Zr2NiRu (Pmc21)

This crystal was built from Zr2CoPt (Pmc21; itself a constructed crystal) by replacing Co by Ni, then replacing Pt by Ru.

Method
The geometry is from r2SCAN (our DFT code, 500 eV cutoff) under symmetry constraints. Values from the hybrid HSE06 (our DFT code), PBEsol (our DFT code) and the machine-learned potential MACE-MPA-0 follow a separate relaxation.

Computing times, on virtual CPUs of a shared AMD EPYC server
Method | k-points | One run
r2SCAN (our DFT code) | 10×8×6 | 2.5 min on 1 CPU
PBEsol (our DFT code) | 10×8×6 | 1.7 min on 1 CPU
mBEEF (VASP) | 10×8×6 | not given
r2SCAN (our DFT code, second run) | 10×8×6 | 1.6 min on 1 CPU
HSE06 (our DFT code) | 8×7×5 | 3.4 min on 6 CPUs
MACE-MPA-0 | n/a | under 1 s on 1 CPU
One run is the wall time to compute the 8-atom cell from scratch, at fixed geometry with those k-points, plus any analysis of its bands, orbitals and charges, which differs between methods.

The properties listed below are for a state with no moment on Ni. HSE06 tends to make a metal's bands too wide and its moments too large, so a GGA is often nearer to measurement. The density of states is a broadened average over interpolated bands, and can be 20% or more from the value at the Fermi level itself.

Structure
data_Zr2NiRu
_symmetry_space_group_name_H-M 'Pmc21'
_symmetry_Int_Tables_number 26
_cell_length_a 4.347
_cell_length_b 5.151
_cell_length_c 6.169
_cell_angle_alpha 90
_cell_angle_beta 90
_cell_angle_gamma 90
loop_
_atom_site_label
_atom_site_fract_x
_atom_site_fract_y
_atom_site_fract_z
Ni1 0 0.6088 0.1251
Zr1 0 0.122 0.9979
Zr2 0.5 0.3992 0.3505
Ru1 0.5 0.0719 0.7195

Properties
Method | Formation energy (eV/atom) | Volume per atom (Å³) | Bulk modulus (GPa) | Density of states at E_F (states/eV per atom)
r2SCAN | −0.482 | 17.27 | n/a | 0.52
HSE06 | −0.544 | 17.13 | n/a | 0.31
PBEsol | −0.459 | 16.84 | n/a | 0.58
MACE-MPA-0 | −0.453 | 17.52 | 124 | n/a

It has no band gap in r2SCAN. It has none in HSE06 either.

Stability
At 0 K, MACE-MPA-0 finds it unstable, with imaginary vibration in a supercell of 64 atoms (down to 61i cm⁻¹).